Relaxed structures from a DFT study of these cases:
- the reaction BuSH → SBu* + H* (by S-H scission; BuSH = butanethiol) on amorphous TiO2 with 4.1 OH per nm²
- the reaction OH* + BuSH → SBu* + H2O (BuSH = butanethiol) on amorphous TiO2 with 4.1 OH per nm²
- butanethiol adsorbed on amorphous TiO2 with 4.1 OH per nm²

They can include metastable forms and reference structures, such as a clean host or a free molecule. Learned potentials proposed many of the starting structures, and made any amorphous part.

A slab (C4H16O75STi36), relaxed in r2SCAN+rVV10 with the first 47 atoms held:
132
Lattice="13 0 0 -6.5 11.2583 0 0 0 32.5" pbc="T T F"
O 7.145 3.862 6
O -3.152 5.491 6.403
O 4.19 3.112 6.476
O 3.922 0.177 6.751
Ti 8.773 4.061 6.781
O -2.293 8.465 6.923
O 9.6 2.466 7.042
Ti 5.65 3.967 7.07
Ti -2.344 6.75 7.476
Ti 3.905 1.723 7.724
O 5.365 5.664 7.66
Ti -2.189 10.043 7.885
O -0.652 6.258 7.987
Ti 9.406 1.253 8.396
O 8.118 4.448 8.43
O 4.618 8.38 8.356
O 4.009 11.092 8.418
O 5.609 2.754 8.466
O 7.615 0.843 8.588
O 2.293 1.978 8.579
O -0.467 9.516 8.633
O -3.709 9.711 8.83
Ti 5.281 6.845 9.042
O 4.681 0.531 9.054
O -3.212 6.684 9.059
O 7.301 7.459 9.077
O 1.489 4.777 9.332
O 6.505 10.214 9.358
Ti 4.756 9.804 9.48
Ti 6.247 1.338 9.596
Ti 8.244 5.801 9.605
Ti 0.102 5.889 9.558
Ti -5.104 9.102 9.731
O 9.808 2.031 9.946
O 3.756 6.204 9.909
Ti 1.299 1.832 10.098
Ti 0.307 9.35 10.187
O 2.165 9.78 10.227
O -0.526 1.768 10.281
O 6.402 5.481 10.282
O 0.693 7.411 10.531
Ti 2.87 4.807 10.566
O -1.097 5.112 10.661
O 4.293 3.589 10.766
O 5.373 8.192 10.752
O -0.17 11.157 10.923
O 1.778 0.325 10.963
O 6.776 2.568 11.084
Ti 10.987 1.426 11.196
O 8.897 5.033 11.153
O 1.808 3.08 11.343
O -1.391 8.985 11.258
O 4.392 10.726 11.276
Ti 5.807 4.258 11.446
O -4.394 8.769 11.432
Ti -2.457 4.957 11.834
Ti 2.666 10.124 11.952
O 10.695 3.06 12.145
O 1.964 5.515 12.098
O 8.775 0.719 12.156
Ti 1.503 7.298 12.29
Ti -2.827 8.583 12.326
O 4.68 5.593 12.369
Ti 5.061 7.508 12.357
O 3.127 8.135 12.364
O 0.938 9.34 12.413
O -2.466 6.767 12.516
Ti 2.154 0.084 12.729
Ti 7.45 1.819 12.682
Ti -0.741 10.38 12.657
O -2.698 10.611 12.743
O 6.781 6.989 13.006
O 11.924 1.196 13.084
Ti 1.874 3.392 13.208
O 6.321 3.902 13.324
O 6.271 0.713 13.487
O 5.445 8.995 13.451
O 2.162 1.648 13.595
O -5.59 10.349 13.62
O -2.211 4.761 13.79
O 0.461 6.883 13.812
Ti -1.455 3.013 13.868
H 0.234 5.944 13.918
O -1.166 9.079 13.922
Ti 5.414 10.812 13.907
O 0.267 3.685 13.951
Ti 7.309 8.373 14.008
O 3.485 10.522 14.024
O 8.367 2.6 14.132
O -3.801 8.192 14.054
O 3.243 4.041 14.23
Ti 4.776 4.959 14.194
Ti -2.961 6.448 14.417
O 4.351 6.691 14.686
O 8.49 5.624 14.99
H 7.073 0.382 15.062
Ti 7.476 4.159 15.051
O 1.361 8.977 15.29
O 10.795 2.434 15.374
Ti -0.369 8.245 15.379
O 7.856 0.38 15.642
O -1.732 6.89 15.576
Ti 2.694 10.091 15.631
O 5.86 4.655 15.69
O 6.706 8.169 15.703
O 5.781 11.106 15.662
Ti 9.065 1.897 15.806
H 1.979 6.315 16.016
H 6.285 10.407 16.106
Ti 5.001 7.587 16.151
H -0.29 4.771 16.251
H 2.063 3.895 16.407
H 2.425 1.393 16.496
O 8.186 3.236 16.541
O 3.917 8.98 16.451
H 0.11 2.296 16.604
O 9.851 0.384 16.822
H 10.823 0.361 16.833
O -0.922 9.246 16.779
S 1.074 6.615 16.968
C 0.342 4.952 17.12
H -1.785 9.146 17.191
C 1.405 3.879 17.282
C 1.879 1.406 17.443
C 0.804 2.485 17.428
H 5.378 5.658 17.487
H 1.445 0.415 17.593
O 4.997 6.54 17.614
H -0.308 5.017 17.995
H 2.035 4.111 18.148
H 2.601 1.576 18.244
H 0.209 2.438 18.348

A slab (C4H16O75STi36), relaxed in r2SCAN+rVV10 with the first 47 atoms held:
132
Lattice="13 0 0 -6.5 11.2583 0 0 0 32.5" pbc="T T F"
O 7.145 3.862 6
O -3.152 5.491 6.403
O 4.19 3.112 6.476
O 3.922 0.177 6.751
Ti 8.773 4.061 6.781
O -2.293 8.465 6.923
O 9.6 2.466 7.042
Ti 5.65 3.967 7.07
Ti -2.344 6.75 7.476
Ti 3.905 1.723 7.724
O 5.365 5.664 7.66
Ti -2.189 10.043 7.885
O -0.652 6.258 7.987
Ti 9.406 1.253 8.396
O 8.118 4.448 8.43
O 4.618 8.38 8.356
O 4.009 11.092 8.418
O 5.609 2.754 8.466
O 7.615 0.843 8.588
O 2.293 1.978 8.579
O -0.467 9.516 8.633
O -3.709 9.711 8.83
Ti 5.281 6.845 9.042
O 4.681 0.531 9.054
O -3.212 6.684 9.059
O 7.301 7.459 9.077
O 1.489 4.777 9.332
O 6.505 10.214 9.358
Ti 4.756 9.804 9.48
Ti 6.247 1.338 9.596
Ti 8.244 5.801 9.605
Ti 0.102 5.889 9.558
Ti -5.104 9.102 9.731
O 9.808 2.031 9.946
O 3.756 6.204 9.909
Ti 1.299 1.832 10.098
Ti 0.307 9.35 10.187
O 2.165 9.78 10.227
O -0.526 1.768 10.281
O 6.402 5.481 10.282
O 0.693 7.411 10.531
Ti 2.87 4.807 10.566
O -1.097 5.112 10.661
O 4.293 3.589 10.766
O 5.373 8.192 10.752
O -0.17 11.157 10.923
O 1.778 0.325 10.963
O 6.779 2.565 11.086
Ti 10.987 1.427 11.197
O 8.896 5.033 11.154
O -1.399 8.99 11.242
O 1.81 3.081 11.34
O 4.391 10.726 11.278
Ti 5.809 4.255 11.441
O -4.39 8.783 11.434
Ti -2.458 4.957 11.833
Ti 2.664 10.123 11.95
O 10.696 3.06 12.144
O 1.957 5.519 12.095
O 8.774 0.722 12.156
Ti 1.498 7.296 12.308
Ti -2.817 8.586 12.327
O 4.68 5.59 12.355
Ti 5.057 7.505 12.356
O 3.118 8.134 12.359
O 0.933 9.343 12.411
O -2.464 6.768 12.515
Ti -0.742 10.392 12.646
Ti 2.147 0.073 12.727
Ti 7.456 1.826 12.688
O -2.695 10.624 12.74
O 6.777 6.989 13.005
O 11.916 1.196 13.091
Ti 1.869 3.381 13.202
O 6.322 3.904 13.322
O 6.275 0.715 13.487
O 5.435 8.991 13.455
O 2.144 1.637 13.589
O -5.599 10.342 13.627
O -2.229 4.759 13.79
Ti -1.46 3.017 13.872
O 0.259 3.689 13.939
O 0.515 6.887 13.88
O -1.189 9.053 13.876
Ti 5.411 10.809 13.906
H 0.276 5.951 13.985
Ti 7.3 8.365 14.018
O 3.476 10.522 14.017
O 8.374 2.613 14.136
O -3.813 8.189 14.056
O 3.252 4.023 14.206
Ti 4.774 4.957 14.178
Ti -2.965 6.45 14.415
O 4.343 6.696 14.648
O 8.48 5.635 14.993
H 7.064 0.409 15.074
Ti 7.471 4.17 15.053
O 1.313 9.036 15.282
O 10.803 2.444 15.388
Ti -0.397 8.279 15.37
O 7.85 0.41 15.65
O -1.729 6.894 15.567
Ti 2.673 10.115 15.62
O 5.849 4.664 15.685
O 6.677 8.158 15.711
O 5.758 11.085 15.668
Ti 9.07 1.918 15.813
H 1.88 5.28 15.932
Ti 4.959 7.586 16.123
H 6.273 10.396 16.115
H 0.825 2.398 16.206
O 8.184 3.255 16.545
H 0.327 4.655 16.5
O 3.852 8.956 16.452
H 3.184 3.176 16.63
O -1.005 9.345 16.704
O 9.847 0.39 16.82
H 10.82 0.363 16.823
H 1.828 1.085 16.79
C 1.246 5.156 16.812
C 1.4 2.051 17.067
H -1.838 9.185 17.158
H 5.293 5.643 17.435
S 0.692 6.799 17.367
C 2.491 3.036 17.466
H 1.914 7.356 17.476
O 4.884 6.512 17.572
H 0.696 1.887 17.888
C 1.965 4.399 17.921
H 3.081 2.613 18.285
H 2.8 5.011 18.273
H 1.283 4.273 18.767

A slab (C4H16O75STi36), relaxed in r2SCAN+rVV10 with the first 47 atoms held:
132
Lattice="13 0 0 -6.5 11.2583 0 0 0 32.5" pbc="T T F"
O 7.145 3.862 6
O -3.152 5.491 6.403
O 4.19 3.112 6.476
O 3.922 0.177 6.751
Ti 8.773 4.061 6.781
O -2.293 8.465 6.923
O 9.6 2.466 7.042
Ti 5.65 3.967 7.07
Ti -2.344 6.75 7.476
Ti 3.905 1.723 7.724
O 5.365 5.664 7.66
Ti -2.189 10.043 7.885
O -0.652 6.258 7.987
Ti 9.406 1.253 8.396
O 8.118 4.448 8.43
O 4.618 8.38 8.356
O 4.009 11.092 8.418
O 5.609 2.754 8.466
O 7.615 0.843 8.588
O 2.293 1.978 8.579
O -0.467 9.516 8.633
O -3.709 9.711 8.83
Ti 5.281 6.845 9.042
O 4.681 0.531 9.054
O -3.212 6.684 9.059
O 7.301 7.459 9.077
O 1.489 4.777 9.332
O 6.505 10.214 9.358
Ti 4.756 9.804 9.48
Ti 6.247 1.338 9.596
Ti 8.244 5.801 9.605
Ti 0.102 5.889 9.558
Ti -5.104 9.102 9.731
O 9.808 2.031 9.946
O 3.756 6.204 9.909
Ti 1.299 1.832 10.098
Ti 0.307 9.35 10.187
O 2.165 9.78 10.227
O -0.526 1.768 10.281
O 6.402 5.481 10.282
O 0.693 7.411 10.531
Ti 2.87 4.807 10.566
O -1.097 5.112 10.661
O 4.293 3.589 10.766
O 5.373 8.192 10.752
O -0.17 11.157 10.923
O 1.778 0.325 10.963
O 6.781 2.566 11.074
Ti 10.989 1.425 11.201
O 8.903 5.041 11.155
O 1.809 3.078 11.343
O -1.387 8.989 11.267
O 4.388 10.722 11.277
Ti 5.81 4.257 11.444
O -4.385 8.756 11.429
Ti -2.452 4.951 11.838
Ti 2.666 10.125 11.958
O 10.698 3.057 12.15
O 1.959 5.514 12.103
O 8.766 0.716 12.165
Ti 1.503 7.293 12.301
Ti -2.829 8.578 12.329
O 4.683 5.577 12.369
Ti 5.068 7.495 12.36
O 3.119 8.13 12.361
O 0.929 9.36 12.432
O -2.443 6.767 12.528
Ti -0.75 10.429 12.619
Ti 2.137 0.083 12.723
Ti 7.456 1.844 12.685
O -2.706 10.621 12.737
O 6.802 6.97 12.961
O 11.909 1.188 13.082
Ti 1.872 3.396 13.212
O 6.349 3.887 13.313
O 6.253 0.745 13.473
O 5.445 8.947 13.489
O 2.136 1.639 13.595
O -5.612 10.327 13.577
O -2.197 4.756 13.79
Ti -1.447 2.996 13.88
O 0.489 6.909 13.854
O -1.188 9.143 13.936
Ti 5.419 10.798 13.921
O 0.269 3.676 13.958
H 0.244 5.978 13.98
Ti 7.311 8.338 13.991
O 3.489 10.488 14.034
O 8.39 2.592 14.134
O -3.776 8.184 14.061
O 3.263 4.004 14.222
Ti 4.789 4.941 14.197
Ti -2.916 6.436 14.431
O 4.381 6.668 14.673
H 7.085 0.363 15.033
O 8.539 5.604 15.001
Ti 7.507 4.147 15.056
Ti -0.408 8.32 15.33
O 10.793 2.427 15.384
O 1.371 8.864 15.424
O 7.867 0.34 15.613
O -1.635 6.875 15.559
H -3.561 9.983 15.564
Ti 2.702 10.034 15.648
O 5.858 11.145 15.627
H 3.174 1.337 15.709
O 5.887 4.635 15.683
O 6.768 8.035 15.673
Ti 9.077 1.863 15.805
H -6.246 10.949 15.988
Ti 5.04 7.569 16.134
O 3.978 8.987 16.427
O 8.187 3.197 16.541
C 3.345 0.849 16.669
S -4.069 10.519 16.692
O 9.861 0.334 16.806
H 10.833 0.298 16.85
H 4.408 0.624 16.777
O -0.955 9.264 16.77
H 3.323 3.598 16.904
H -1.861 9.295 17.11
H 5.394 5.644 17.477
O 5.007 6.525 17.598
H 1.76 1.854 17.716
C 2.843 1.713 17.814
C 3.523 3.079 17.847
H 4.61 2.942 17.897
H 3.007 1.197 18.766
C 3.045 3.925 19.019
H 1.963 4.066 18.98
H 3.509 4.912 19.014
H 3.281 3.443 19.97

A slab (C4H16O75STi36), relaxed in r2SCAN+rVV10 with the first 47 atoms held:
132
Lattice="13 0 0 -6.5 11.2583 0 0 0 32.5" pbc="T T F"
O 7.145 3.862 6
O -3.152 5.491 6.403
O 4.19 3.112 6.476
O 3.922 0.177 6.751
Ti 8.773 4.061 6.781
O -2.293 8.465 6.923
O 9.6 2.466 7.042
Ti 5.65 3.967 7.07
Ti -2.344 6.75 7.476
Ti 3.905 1.723 7.724
O 5.365 5.664 7.66
Ti -2.189 10.043 7.885
O -0.652 6.258 7.987
Ti 9.406 1.253 8.396
O 8.118 4.448 8.43
O 4.618 8.38 8.356
O 4.009 11.092 8.418
O 5.609 2.754 8.466
O 7.615 0.843 8.588
O 2.293 1.978 8.579
O -0.467 9.516 8.633
O -3.709 9.711 8.83
Ti 5.281 6.845 9.042
O 4.681 0.531 9.054
O -3.212 6.684 9.059
O 7.301 7.459 9.077
O 1.489 4.777 9.332
O 6.505 10.214 9.358
Ti 4.756 9.804 9.48
Ti 6.247 1.338 9.596
Ti 8.244 5.801 9.605
Ti 0.102 5.889 9.558
Ti -5.104 9.102 9.731
O 9.808 2.031 9.946
O 3.756 6.204 9.909
Ti 1.299 1.832 10.098
Ti 0.307 9.35 10.187
O 2.165 9.78 10.227
O -0.526 1.768 10.281
O 6.402 5.481 10.282
O 0.693 7.411 10.531
Ti 2.87 4.807 10.566
O -1.097 5.112 10.661
O 4.293 3.589 10.766
O 5.373 8.192 10.752
O -0.17 11.157 10.923
O 1.778 0.325 10.963
O 6.779 2.563 11.077
Ti 10.989 1.425 11.201
O 8.901 5.038 11.153
O -1.397 8.992 11.244
O 1.81 3.074 11.347
O 4.388 10.722 11.283
Ti 5.81 4.257 11.443
O -4.384 8.777 11.432
Ti -2.453 4.952 11.836
Ti 2.661 10.121 11.959
O 10.694 3.059 12.15
O 1.961 5.514 12.101
O 8.762 0.717 12.165
Ti 1.504 7.289 12.303
Ti -2.82 8.578 12.33
O 4.688 5.582 12.368
Ti 5.07 7.501 12.362
O 3.119 8.132 12.363
O 0.927 9.365 12.431
O -2.449 6.765 12.524
Ti -0.755 10.435 12.605
Ti 2.132 0.067 12.724
Ti 7.454 1.841 12.688
O -2.702 10.632 12.732
O 6.799 6.98 12.981
O 11.901 1.189 13.082
Ti 1.875 3.371 13.213
O 6.35 3.891 13.314
O 6.251 0.739 13.476
O 5.432 8.947 13.501
O 2.142 1.619 13.608
O -5.624 10.331 13.597
O -2.196 4.759 13.79
Ti -1.452 3 13.881
O 0.501 6.917 13.855
O -1.213 9.091 13.868
Ti 5.394 10.796 13.914
O 0.272 3.66 13.963
H 0.266 5.986 13.998
Ti 7.309 8.346 14.019
O 3.467 10.485 14.041
O 8.384 2.593 14.137
O -3.789 8.173 14.061
O 3.271 3.991 14.208
Ti 4.786 4.943 14.191
Ti -2.922 6.441 14.433
O 4.361 6.662 14.681
O 8.537 5.602 15.006
H 7.064 0.368 15.056
Ti 7.501 4.149 15.058
Ti -0.46 8.356 15.321
O 10.786 2.434 15.387
O 1.324 8.882 15.469
O 7.852 0.35 15.627
O -1.64 6.881 15.564
O 5.805 11.152 15.628
O 5.877 4.632 15.684
O 6.744 8.039 15.698
Ti 2.673 10.037 15.657
Ti 9.071 1.868 15.807
H 3.588 1.348 15.97
H -6.279 11.031 15.971
Ti 5.013 7.569 16.14
H 1.383 2.342 16.214
H 1.304 4.852 16.322
O 3.945 8.981 16.436
O 8.182 3.201 16.545
O -1.092 9.406 16.642
H -2.034 9.625 16.739
S -4.159 10.745 16.671
O 9.853 0.336 16.808
H 10.826 0.293 16.818
H 3.494 3.751 16.761
C 3.036 1.164 16.895
C 1.997 2.25 17.117
C 1.688 4.761 17.342
C 2.656 3.59 17.445
H 5.364 5.649 17.499
H 2.18 5.699 17.605
O 4.97 6.527 17.609
H 3.762 1.113 17.709
H 1.317 1.963 17.927
H -4.559 10.545 17.939
H 0.831 4.63 18.007
H 3.086 3.545 18.451

A slab (C4H16O75STi36), relaxed in r2SCAN+rVV10 with the first 47 atoms held:
132
Lattice="13 0 0 -6.5 11.2583 0 0 0 32.5" pbc="T T F"
O 7.145 3.862 6
O -3.152 5.491 6.403
O 4.19 3.112 6.476
O 3.922 0.177 6.751
Ti 8.773 4.061 6.781
O -2.293 8.465 6.923
O 9.6 2.466 7.042
Ti 5.65 3.967 7.07
Ti -2.344 6.75 7.476
Ti 3.905 1.723 7.724
O 5.365 5.664 7.66
Ti -2.189 10.043 7.885
O -0.652 6.258 7.987
Ti 9.406 1.253 8.396
O 8.118 4.448 8.43
O 4.618 8.38 8.356
O 4.009 11.092 8.418
O 5.609 2.754 8.466
O 7.615 0.843 8.588
O 2.293 1.978 8.579
O -0.467 9.516 8.633
O -3.709 9.711 8.83
Ti 5.281 6.845 9.042
O 4.681 0.531 9.054
O -3.212 6.684 9.059
O 7.301 7.459 9.077
O 1.489 4.777 9.332
O 6.505 10.214 9.358
Ti 4.756 9.804 9.48
Ti 6.247 1.338 9.596
Ti 8.244 5.801 9.605
Ti 0.102 5.889 9.558
Ti -5.104 9.102 9.731
O 9.808 2.031 9.946
O 3.756 6.204 9.909
Ti 1.299 1.832 10.098
Ti 0.307 9.35 10.187
O 2.165 9.78 10.227
O -0.526 1.768 10.281
O 6.402 5.481 10.282
O 0.693 7.411 10.531
Ti 2.87 4.807 10.566
O -1.097 5.112 10.661
O 4.293 3.589 10.766
O 5.373 8.192 10.752
O -0.17 11.157 10.923
O 1.778 0.325 10.963
O 6.776 2.568 11.083
Ti 10.987 1.426 11.196
O 8.897 5.033 11.153
O 1.808 3.08 11.342
O -1.391 8.985 11.257
O 4.392 10.726 11.277
Ti 5.808 4.257 11.445
O -4.393 8.77 11.432
Ti -2.457 4.957 11.833
Ti 2.666 10.125 11.952
O 10.695 3.059 12.145
O 1.965 5.515 12.098
O 8.775 0.72 12.155
Ti 1.504 7.298 12.291
Ti -2.826 8.583 12.327
O 4.682 5.593 12.369
Ti 5.061 7.508 12.357
O 3.126 8.135 12.365
O 0.938 9.341 12.414
O -2.466 6.767 12.516
Ti 2.153 0.084 12.729
Ti 7.45 1.821 12.684
Ti -0.741 10.382 12.655
O -2.697 10.613 12.742
O 6.781 6.99 13.006
O 11.923 1.196 13.086
Ti 1.874 3.391 13.207
O 6.322 3.899 13.323
O 6.271 0.714 13.486
O 5.443 8.994 13.454
O 2.159 1.647 13.594
O -5.591 10.349 13.619
O -2.213 4.76 13.79
O 0.466 6.885 13.817
Ti -1.455 3.013 13.868
O 0.267 3.686 13.95
H 0.238 5.946 13.922
O -1.169 9.075 13.916
Ti 5.412 10.812 13.907
Ti 7.309 8.373 14.009
O 3.482 10.523 14.024
O 8.369 2.6 14.133
O -3.802 8.192 14.055
O 3.245 4.037 14.226
Ti 4.776 4.958 14.193
Ti -2.962 6.448 14.416
O 4.351 6.69 14.686
O 8.488 5.624 14.989
H 7.071 0.384 15.067
Ti 7.476 4.158 15.051
O 1.354 8.982 15.297
O 10.797 2.435 15.376
Ti -0.375 8.249 15.38
O 7.855 0.383 15.645
O -1.734 6.89 15.576
Ti 2.692 10.093 15.633
O 5.86 4.653 15.689
O 6.707 8.171 15.705
O 5.78 11.104 15.663
Ti 9.066 1.899 15.807
H 1.984 6.349 16.042
Ti 5 7.587 16.15
H 6.276 10.399 16.107
H -0.272 4.771 16.249
H 2.53 1.468 16.429
H 2.104 3.947 16.394
O 3.914 8.979 16.449
H 0.185 2.303 16.549
O 8.188 3.238 16.542
O 9.85 0.384 16.823
H 10.823 0.36 16.833
O -0.942 9.257 16.771
S 1.063 6.63 16.984
C 0.359 4.954 17.119
H -1.815 9.162 17.163
C 1.443 3.9 17.265
C 1.974 1.435 17.369
C 0.873 2.489 17.379
H 1.562 0.43 17.48
H 5.375 5.657 17.485
O 4.994 6.539 17.612
H -0.29 4.996 17.996
H 2.064 4.127 18.138
H 2.684 1.595 18.184
H 0.278 2.407 18.296

A slab (H6O75Ti36), relaxed in r2SCAN+rVV10 with the first 47 atoms held:
117
Lattice="13 0 0 -6.5 11.2583 0 0 0 32.5" pbc="T T F"
O 7.145 3.862 6
O -3.152 5.491 6.403
O 4.19 3.112 6.476
O 3.922 0.177 6.751
Ti 8.773 4.061 6.781
O -2.293 8.465 6.923
O 9.6 2.466 7.042
Ti 5.65 3.967 7.07
Ti -2.344 6.75 7.476
Ti 3.905 1.723 7.724
O 5.365 5.664 7.66
Ti -2.189 10.043 7.885
O -0.652 6.258 7.987
Ti 9.406 1.253 8.396
O 8.118 4.448 8.43
O 4.618 8.38 8.356
O 4.009 11.092 8.418
O 5.609 2.754 8.466
O 7.615 0.843 8.588
O 2.293 1.978 8.579
O -0.467 9.516 8.633
O -3.709 9.711 8.83
Ti 5.281 6.845 9.042
O 4.681 0.531 9.054
O -3.212 6.684 9.059
O 7.301 7.459 9.077
O 1.489 4.777 9.332
O 6.505 10.214 9.358
Ti 4.756 9.804 9.48
Ti 6.247 1.338 9.596
Ti 8.244 5.801 9.605
Ti 0.101 5.889 9.558
Ti -5.105 9.102 9.731
O 9.809 2.031 9.945
O 3.756 6.204 9.909
Ti 1.299 1.832 10.098
Ti 0.307 9.35 10.187
O 2.165 9.78 10.227
O -0.526 1.768 10.281
O 6.402 5.481 10.282
O 0.693 7.411 10.531
Ti 2.87 4.807 10.566
O -1.097 5.112 10.661
O 4.293 3.589 10.766
O 5.373 8.192 10.752
O -0.17 11.157 10.923
O 1.778 0.325 10.963
O 6.781 2.569 11.073
Ti 10.988 1.425 11.197
O 8.903 5.038 11.155
O 1.807 3.08 11.344
O -1.387 8.982 11.26
O 4.386 10.726 11.275
Ti 5.808 4.258 11.444
O -4.386 8.757 11.431
Ti -2.453 4.95 11.838
Ti 2.661 10.129 11.959
O 10.704 3.055 12.148
O 1.959 5.519 12.099
O 8.766 0.723 12.161
Ti 1.506 7.295 12.298
Ti -2.825 8.579 12.327
O 4.686 5.587 12.363
Ti 5.07 7.502 12.361
O 3.122 8.132 12.358
O 0.929 9.359 12.429
O -2.442 6.764 12.529
Ti -0.752 10.433 12.617
Ti 2.146 0.086 12.73
Ti 7.456 1.848 12.684
O -2.698 10.622 12.717
O 6.795 6.988 12.992
O 11.911 1.182 13.091
Ti 1.871 3.39 13.216
O 6.338 3.895 13.315
O 6.253 0.747 13.467
O 5.452 8.987 13.453
O 2.154 1.643 13.594
O -5.587 10.34 13.619
O -2.223 4.747 13.794
Ti -1.457 3 13.883
O 0.258 3.676 13.949
O 0.493 6.897 13.857
O -1.189 9.135 13.925
Ti 5.404 10.8 13.917
H 0.256 5.963 13.978
Ti 7.323 8.366 14.004
O 3.47 10.485 14.021
O 8.381 2.606 14.131
O -3.78 8.181 14.062
O 3.254 4.03 14.216
Ti 4.781 4.954 14.191
Ti -2.927 6.437 14.429
O 4.382 6.696 14.655
H 7.067 0.372 15.024
O 8.524 5.623 15.012
Ti 7.495 4.162 15.057
Ti -0.4 8.295 15.302
O 10.783 2.404 15.38
O 1.373 8.873 15.391
O -1.636 6.863 15.55
O 7.854 0.347 15.597
Ti 2.689 10.046 15.639
O 5.879 4.667 15.68
O 6.726 8.147 15.694
O 5.78 11.102 15.663
Ti 9.057 1.871 15.805
Ti 5.016 7.569 16.139
H 6.262 10.401 16.126
O 3.964 8.989 16.433
O 8.176 3.212 16.539
O 9.819 0.345 16.824
O -0.915 9.189 16.791
H 10.79 0.326 16.864
H -1.76 9.059 17.229
H 5.364 5.656 17.532
O 5.001 6.55 17.617

A slab (C4H16O75STi36), relaxed in r2SCAN+rVV10 with the first 47 atoms held:
132
Lattice="13 0 0 -6.5 11.2583 0 0 0 32.5" pbc="T T F"
O 7.145 3.862 6
O -3.152 5.491 6.403
O 4.19 3.112 6.476
O 3.922 0.177 6.751
Ti 8.773 4.061 6.781
O -2.293 8.465 6.923
O 9.6 2.466 7.042
Ti 5.65 3.967 7.069
Ti -2.344 6.75 7.476
Ti 3.905 1.723 7.724
O 5.365 5.664 7.66
Ti -2.189 10.043 7.885
O -0.652 6.258 7.987
Ti 9.406 1.253 8.396
O 8.118 4.448 8.43
O 4.618 8.38 8.356
O 4.009 11.092 8.418
O 5.609 2.754 8.466
O 7.615 0.843 8.588
O 2.293 1.978 8.579
O -0.467 9.516 8.633
O -3.709 9.711 8.83
Ti 5.281 6.845 9.042
O 4.681 0.531 9.054
O -3.212 6.684 9.059
O 7.301 7.459 9.077
O 1.489 4.777 9.332
O 6.505 10.214 9.358
Ti 4.756 9.804 9.48
Ti 6.247 1.338 9.596
Ti 8.244 5.801 9.605
Ti 0.102 5.889 9.558
Ti -5.104 9.102 9.731
O 9.808 2.031 9.945
O 3.756 6.204 9.909
Ti 1.299 1.832 10.098
Ti 0.307 9.35 10.187
O 2.165 9.78 10.227
O -0.526 1.768 10.281
O 6.402 5.481 10.282
O 0.693 7.411 10.531
Ti 2.87 4.807 10.566
O -1.097 5.112 10.661
O 4.293 3.589 10.766
O 5.373 8.192 10.752
O -0.17 11.157 10.923
O 1.778 0.325 10.963
O 6.775 2.56 11.071
Ti 10.993 1.427 11.206
O 8.885 5.036 11.154
O -1.399 8.991 11.241
O 1.814 3.078 11.347
O 4.376 10.719 11.301
Ti 5.812 4.254 11.438
O -4.391 8.784 11.433
Ti -2.463 4.95 11.825
Ti 2.645 10.15 11.983
O 8.742 0.732 12.143
O 10.68 3.066 12.133
O 1.976 5.53 12.095
Ti 1.529 7.3 12.272
Ti -2.828 8.579 12.321
O 4.71 5.577 12.373
Ti 5.097 7.5 12.368
O 3.119 8.136 12.365
O 0.908 9.347 12.421
O -2.463 6.768 12.507
Ti -0.761 10.456 12.586
Ti 2.132 0.073 12.737
Ti 7.444 1.859 12.697
O -2.683 10.631 12.738
O 6.821 7.018 12.953
O 11.9 1.208 13.071
Ti 1.88 3.367 13.215
O 6.354 3.861 13.31
O 6.262 0.73 13.484
O 5.436 8.97 13.487
O 2.12 1.627 13.624
O -5.559 10.337 13.646
Ti -1.432 2.995 13.848
O -2.211 4.766 13.767
O 0.48 6.818 13.842
O 0.271 3.726 13.922
H 0.257 5.873 13.931
O -1.217 9.064 13.876
Ti 5.209 10.793 13.924
Ti 7.324 8.395 14.002
O 8.397 2.585 14.135
O -3.779 8.171 14.056
O 3.436 10.568 14.086
O 3.271 4.003 14.208
Ti 4.801 4.919 14.19
Ti -2.957 6.423 14.41
O 4.402 6.655 14.662
O 8.511 5.607 14.993
H 7.083 0.386 15.098
Ti 7.511 4.127 15.068
Ti -0.365 8.156 15.109
O 1.271 8.925 15.294
O 10.819 2.479 15.367
O -1.674 6.859 15.566
O 5.751 11.133 15.647
O 7.837 0.387 15.711
O 5.884 4.605 15.687
O 6.779 8.062 15.684
Ti 9.118 1.872 15.803
H -6.302 11.161 15.816
Ti 2.528 10.011 16.046
Ti 5.062 7.564 16.108
H 1.797 4.482 16.328
O 3.944 8.94 16.399
O 8.231 3.216 16.542
H 10.92 0.356 16.709
O 9.947 0.434 16.813
H 1.947 6.961 16.762
O -0.901 9.118 16.818
H 0.178 4.507 17.031
C 1.241 4.393 17.264
H -1.601 8.729 17.353
H -0.081 9.383 17.44
H 5.404 5.64 17.46
H 1.392 3.381 17.643
O 5.019 6.522 17.58
H 0.376 6.976 17.574
C 1.456 6.857 17.737
C 1.702 5.446 18.264
S 1.559 9.672 18.258
H 2.769 5.327 18.471
C 1.964 7.932 18.685
H 3.05 7.87 18.772
H 1.177 5.317 19.216
H 1.542 7.782 19.682
